Relaxed structures from a DFT study of COS adsorbed on Si0.5Ge0.5(100)-(2×1), with one H on each dimer atom

They can include metastable forms and reference structures, such as a clean host or a free molecule. Learned potentials proposed many of the starting structures, and made any amorphous part.

A slab (CGe28H24OSSi28), relaxed in r2SCAN+rVV10 with the first 32 atoms held:
83
Lattice="11.0667 0 0 0 11.0667 0 0 0 28" pbc="T T F"
H 3.598 0.842 5.015
H 9.121 0.841 5.006
H 4.704 1.916 5.021
H 10.257 1.954 5.036
H 0.807 3.582 5.037
H 6.372 3.599 5.017
H 1.93 4.685 5.029
H 7.483 4.721 5.046
H 9.133 6.326 5.044
H 3.584 6.371 5
H 4.724 7.489 5.036
H 10.237 7.505 5.044
H 0.831 9.102 5.049
H 6.342 9.119 5.042
H 1.928 10.234 5.017
H 7.467 10.225 5.018
Ge 2.767 0 5.959
Ge 8.3 0 5.959
Si 0 2.767 5.959
Ge 5.533 2.767 5.959
Ge 2.767 5.533 5.959
Si 8.3 5.533 5.959
Si 0 8.3 5.959
Si 5.533 8.3 5.959
Si 1.383 1.383 7.343
Ge 6.917 1.383 7.343
Si 4.15 4.15 7.343
Ge 9.683 4.15 7.343
Si 1.383 6.917 7.343
Si 6.917 6.917 7.343
Ge 4.15 9.683 7.343
Ge 9.683 9.683 7.343
Si 2.725 2.807 8.674
Si 0.05 5.514 8.703
Ge 5.533 5.533 8.721
Ge 2.751 8.279 8.742
Si 8.259 8.304 8.689
Si 5.552 11.046 8.714
Ge 11.063 0.045 8.761
Ge 8.333 2.738 8.786
Ge 4.122 1.384 9.983
Ge 9.666 6.904 9.988
Si 1.366 4.128 10.133
Si 6.934 4.16 10.057
Si 1.392 9.701 10.058
Si 9.713 1.395 10.231
Ge 4.162 6.921 10.219
Ge 6.909 9.669 10.171
Si 8.281 5.54 11.35
Si 2.772 11.056 11.349
Ge 5.537 2.773 11.367
Ge 11.047 8.33 11.373
Si 0.035 2.763 11.575
Ge 2.727 5.494 11.611
Si 5.539 8.308 11.636
Ge 8.341 11.059 11.648
Si 1.461 1.287 12.808
Ge 9.633 4.237 12.846
Si 6.99 6.836 12.83
Si 4.082 9.775 12.833
Ge 6.828 1.439 12.945
Ge 4.223 4.078 12.941
Ge 1.287 6.986 12.927
Si 9.778 9.611 12.936
Si 4.982 0.46 14.11
Ge 3.251 2.183 14.138
Si 6.06 5.085 14.104
Si 10.527 6.045 14.132
Ge 8.795 7.766 14.117
Ge 2.272 8.873 14.122
Si 0.527 10.595 14.068
Ge 7.773 3.338 14.157
H 5.311 0.046 15.505
H 5.718 5.501 15.497
H 10.862 5.645 15.53
H 8.335 8.089 15.545
H 0.227 11.037 15.459
H 2.819 2.522 15.573
H 8.182 3.023 15.606
H 2.67 8.538 15.567
S 8.241 0.105 16.619
C 9.295 10.143 17.129
O 10.081 9.378 17.498

A slab (CGe28H24OSSi28), relaxed in r2SCAN+rVV10 with the first 32 atoms held:
83
Lattice="11.0667 0 0 0 11.0667 0 0 0 28" pbc="T T F"
H 3.598 0.842 5.015
H 9.121 0.841 5.006
H 4.704 1.916 5.021
H 10.257 1.954 5.036
H 0.807 3.582 5.037
H 6.372 3.599 5.017
H 1.93 4.685 5.029
H 7.483 4.721 5.046
H 9.133 6.326 5.044
H 3.584 6.371 5
H 4.724 7.489 5.036
H 10.237 7.505 5.044
H 0.831 9.102 5.049
H 6.342 9.119 5.042
H 1.928 10.234 5.017
H 7.467 10.225 5.018
Ge 2.767 0 5.959
Ge 8.3 0 5.959
Si 0 2.767 5.959
Ge 5.533 2.767 5.959
Ge 2.767 5.533 5.959
Si 8.3 5.533 5.959
Si 0 8.3 5.959
Si 5.533 8.3 5.959
Si 1.383 1.383 7.343
Ge 6.917 1.383 7.343
Si 4.15 4.15 7.343
Ge 9.683 4.15 7.343
Si 1.383 6.917 7.343
Si 6.917 6.917 7.343
Ge 4.15 9.683 7.343
Ge 9.683 9.683 7.343
Si 2.724 2.806 8.674
Si 0.05 5.513 8.703
Ge 5.534 5.534 8.72
Ge 2.753 8.278 8.741
Si 8.258 8.304 8.689
Si 5.55 11.047 8.715
Ge 11.063 0.045 8.76
Ge 8.333 2.739 8.787
Ge 4.118 1.384 9.984
Ge 9.665 6.901 9.987
Si 1.366 4.126 10.134
Si 6.933 4.162 10.058
Si 1.394 9.701 10.055
Si 9.713 1.395 10.231
Ge 4.164 6.92 10.22
Ge 6.909 9.669 10.171
Ge 5.537 2.774 11.363
Si 8.28 5.542 11.354
Ge 11.05 8.328 11.364
Si 2.768 11.056 11.353
Si 0.034 2.761 11.579
Ge 2.729 5.492 11.61
Si 5.54 8.307 11.639
Ge 8.341 11.059 11.646
Si 1.457 1.284 12.82
Ge 9.63 4.234 12.849
Si 6.99 6.838 12.84
Si 4.082 9.775 12.834
Ge 6.827 1.441 12.938
Ge 4.225 4.078 12.94
Ge 1.288 6.985 12.921
Si 9.783 9.608 12.923
Si 4.986 0.462 14.105
Ge 3.253 2.183 14.139
Si 6.062 5.08 14.108
Si 10.529 6.044 14.127
Ge 8.804 7.772 14.117
Ge 2.27 8.872 14.119
Si 0.518 10.587 14.076
Ge 7.772 3.33 14.161
H 5.317 0.048 15.5
H 5.715 5.495 15.5
H 10.868 5.647 15.526
H 0.196 10.997 15.473
H 2.828 2.523 15.576
H 8.178 3.006 15.608
H 8.378 8.114 15.554
H 2.673 8.529 15.563
O 8.334 0.046 15.687
C 7.91 10.707 16.687
S 7.34 10.161 18.027

A slab (CGe28H24OSSi28), relaxed in r2SCAN+rVV10 with the first 32 atoms held:
83
Lattice="11.0667 0 0 0 11.0667 0 0 0 28" pbc="T T F"
H 3.598 0.842 5.015
H 9.121 0.841 5.006
H 4.704 1.916 5.021
H 10.257 1.954 5.036
H 0.807 3.582 5.037
H 6.372 3.599 5.017
H 1.93 4.685 5.029
H 7.483 4.721 5.046
H 9.133 6.326 5.044
H 3.584 6.371 5
H 4.724 7.489 5.036
H 10.237 7.505 5.044
H 0.831 9.102 5.049
H 6.342 9.119 5.042
H 1.928 10.234 5.017
H 7.467 10.225 5.018
Ge 2.767 0 5.959
Ge 8.3 0 5.959
Si 0 2.767 5.959
Ge 5.533 2.767 5.959
Ge 2.767 5.533 5.959
Si 8.3 5.533 5.959
Si 0 8.3 5.959
Si 5.533 8.3 5.959
Si 1.383 1.383 7.343
Ge 6.917 1.383 7.343
Si 4.15 4.15 7.343
Ge 9.683 4.15 7.343
Si 1.383 6.917 7.343
Si 6.917 6.917 7.343
Ge 4.15 9.683 7.343
Ge 9.683 9.683 7.343
Si 2.723 2.806 8.675
Si 0.05 5.511 8.703
Ge 5.533 5.533 8.72
Ge 2.753 8.278 8.742
Si 8.258 8.303 8.688
Si 5.549 11.047 8.714
Ge 11.065 0.046 8.761
Ge 8.334 2.74 8.787
Ge 4.116 1.383 9.985
Ge 9.664 6.899 9.984
Si 1.364 4.124 10.137
Si 6.935 4.164 10.058
Si 1.396 9.703 10.056
Si 9.719 1.401 10.231
Ge 4.162 6.918 10.22
Ge 6.907 9.667 10.168
Ge 5.536 2.775 11.36
Si 8.28 5.543 11.357
Ge 11.052 8.323 11.358
Si 2.767 11.059 11.36
Si 0.037 2.764 11.593
Ge 2.727 5.489 11.612
Si 5.537 8.305 11.636
Ge 8.344 11.061 11.632
Si 1.461 1.286 12.836
Si 6.987 6.84 12.84
Si 4.084 9.773 12.833
Ge 6.831 1.438 12.926
Ge 4.224 4.072 12.942
Ge 9.63 4.242 12.859
Ge 1.283 6.983 12.922
Si 9.782 9.608 12.906
Si 5.004 0.451 14.104
Ge 3.272 2.17 14.149
Si 6.057 5.08 14.106
Si 10.518 6.061 14.136
Ge 8.793 7.789 14.115
Ge 2.271 8.867 14.116
Si 0.516 10.577 14.069
Ge 7.766 3.33 14.155
H 5.359 0.037 15.494
H 5.713 5.49 15.5
H 10.852 5.689 15.54
H 8.369 8.163 15.544
H 0.172 10.954 15.472
H 2.881 2.508 15.595
O 0.049 2.822 15.564
H 8.144 2.989 15.607
H 2.667 8.526 15.562
C 10.774 2.446 16.606
S 10.316 1.938 18.003

A slab (CGe28H24OSSi28), relaxed in r2SCAN+rVV10 with the first 32 atoms held:
83
Lattice="11.0667 0 0 0 11.0667 0 0 0 28" pbc="T T F"
H 3.598 0.842 5.015
H 9.121 0.841 5.006
H 4.704 1.916 5.021
H 10.257 1.954 5.036
H 0.807 3.582 5.037
H 6.372 3.599 5.017
H 1.93 4.685 5.029
H 7.483 4.721 5.046
H 9.133 6.326 5.044
H 3.584 6.371 5
H 4.724 7.489 5.036
H 10.237 7.505 5.044
H 0.831 9.102 5.049
H 6.342 9.119 5.042
H 1.928 10.234 5.017
H 7.467 10.225 5.018
Ge 2.767 0 5.959
Ge 8.3 0 5.959
Si 0 2.767 5.959
Ge 5.533 2.767 5.959
Ge 2.767 5.533 5.959
Si 8.3 5.533 5.959
Si 0 8.3 5.959
Si 5.533 8.3 5.959
Si 1.383 1.383 7.343
Ge 6.917 1.383 7.343
Si 4.15 4.15 7.343
Ge 9.683 4.15 7.343
Si 1.383 6.917 7.343
Si 6.917 6.917 7.343
Ge 4.15 9.683 7.343
Ge 9.683 9.683 7.343
Si 2.724 2.806 8.675
Si 0.05 5.511 8.703
Ge 5.533 5.533 8.72
Ge 2.753 8.278 8.741
Si 8.258 8.303 8.688
Si 5.549 11.047 8.715
Ge 11.065 0.046 8.76
Ge 8.335 2.74 8.787
Ge 4.116 1.382 9.986
Ge 9.664 6.899 9.985
Si 1.364 4.123 10.137
Si 6.935 4.164 10.057
Si 1.397 9.704 10.055
Si 9.719 1.401 10.231
Ge 4.162 6.918 10.219
Ge 6.908 9.667 10.169
Ge 5.537 2.774 11.359
Si 8.279 5.543 11.357
Ge 11.053 8.325 11.358
Si 2.766 11.059 11.36
Si 0.036 2.764 11.592
Ge 2.727 5.489 11.61
Si 5.537 8.305 11.637
Ge 8.345 11.061 11.634
Si 1.458 1.284 12.837
Si 6.987 6.84 12.84
Si 4.083 9.772 12.833
Ge 6.833 1.44 12.928
Ge 4.226 4.074 12.939
Ge 9.627 4.239 12.859
Ge 1.286 6.984 12.92
Si 9.784 9.609 12.908
Si 5.004 0.451 14.103
Ge 3.273 2.171 14.14
Si 6.058 5.08 14.107
Si 10.518 6.061 14.127
Ge 8.794 7.789 14.113
Ge 2.27 8.868 14.118
Si 0.515 10.579 14.077
Ge 7.767 3.329 14.161
H 5.354 0.04 15.494
H 5.708 5.492 15.499
H 10.857 5.689 15.531
H 8.372 8.159 15.544
H 0.173 10.962 15.477
H 2.886 2.514 15.588
O 11.037 2.751 15.596
H 8.152 2.99 15.609
H 2.669 8.523 15.563
C 0.345 3.141 16.622
S 0.848 3.667 17.996

A slab (CGe28H24OSSi28), relaxed in r2SCAN+rVV10 with the first 32 atoms held:
83
Lattice="11.0667 0 0 0 11.0667 0 0 0 28" pbc="T T F"
H 3.598 0.842 5.015
H 9.121 0.841 5.006
H 4.704 1.916 5.021
H 10.257 1.954 5.036
H 0.807 3.582 5.037
H 6.372 3.599 5.017
H 1.93 4.685 5.029
H 7.483 4.721 5.046
H 9.133 6.326 5.044
H 3.584 6.371 5
H 4.724 7.489 5.036
H 10.237 7.505 5.044
H 0.831 9.102 5.049
H 6.342 9.119 5.042
H 1.928 10.234 5.017
H 7.467 10.225 5.018
Ge 2.767 0 5.959
Ge 8.3 0 5.959
Si 0 2.767 5.959
Ge 5.533 2.767 5.959
Ge 2.767 5.533 5.959
Si 8.3 5.533 5.959
Si 0 8.3 5.959
Si 5.533 8.3 5.959
Si 1.383 1.383 7.343
Ge 6.917 1.383 7.343
Si 4.15 4.15 7.343
Ge 9.683 4.15 7.343
Si 1.383 6.917 7.343
Si 6.917 6.917 7.343
Ge 4.15 9.683 7.343
Ge 9.683 9.683 7.343
Si 2.737 2.802 8.674
Si 0.037 5.517 8.704
Ge 5.529 5.538 8.722
Ge 2.753 8.279 8.743
Si 8.264 8.289 8.687
Si 5.544 11.06 8.713
Ge 11.065 0.045 8.761
Ge 8.336 2.737 8.787
Ge 4.135 1.402 10.015
Ge 9.649 6.884 10.019
Si 1.369 4.128 10.104
Si 6.935 4.165 10.051
Si 1.396 9.703 10.059
Ge 6.905 9.665 10.133
Si 9.717 1.396 10.233
Ge 4.159 6.922 10.228
Ge 5.568 2.805 11.402
Si 8.249 5.515 11.397
Ge 11.052 8.322 11.367
Si 2.771 11.062 11.361
Si 0.061 2.77 11.557
Ge 2.708 5.481 11.597
Si 5.545 8.333 11.618
Ge 8.334 11.029 11.609
Si 1.461 1.292 12.825
Ge 9.675 4.242 12.842
Si 6.982 6.875 12.839
Si 4.08 9.778 12.84
Ge 6.82 1.386 12.919
Ge 4.201 4.077 12.943
Ge 1.284 6.982 12.928
Si 9.779 9.605 12.913
Si 4.984 0.452 14.132
Ge 8.799 7.787 14.137
Ge 2.263 8.874 14.122
Si 0.509 10.593 14.07
Ge 3.254 2.179 14.163
Ge 8.31 2.782 14.238
Si 5.499 5.649 14.196
Si 10.526 6.056 14.154
H 4.515 6.652 14.695
H 9.286 1.831 14.958
H 5.351 0.039 15.516
H 10.869 5.648 15.545
H 0.169 10.999 15.464
H 2.827 2.53 15.595
H 8.367 8.154 15.562
H 2.658 8.538 15.566
C 6.236 5 15.868
S 7.487 3.721 16.118
O 5.807 5.511 16.873
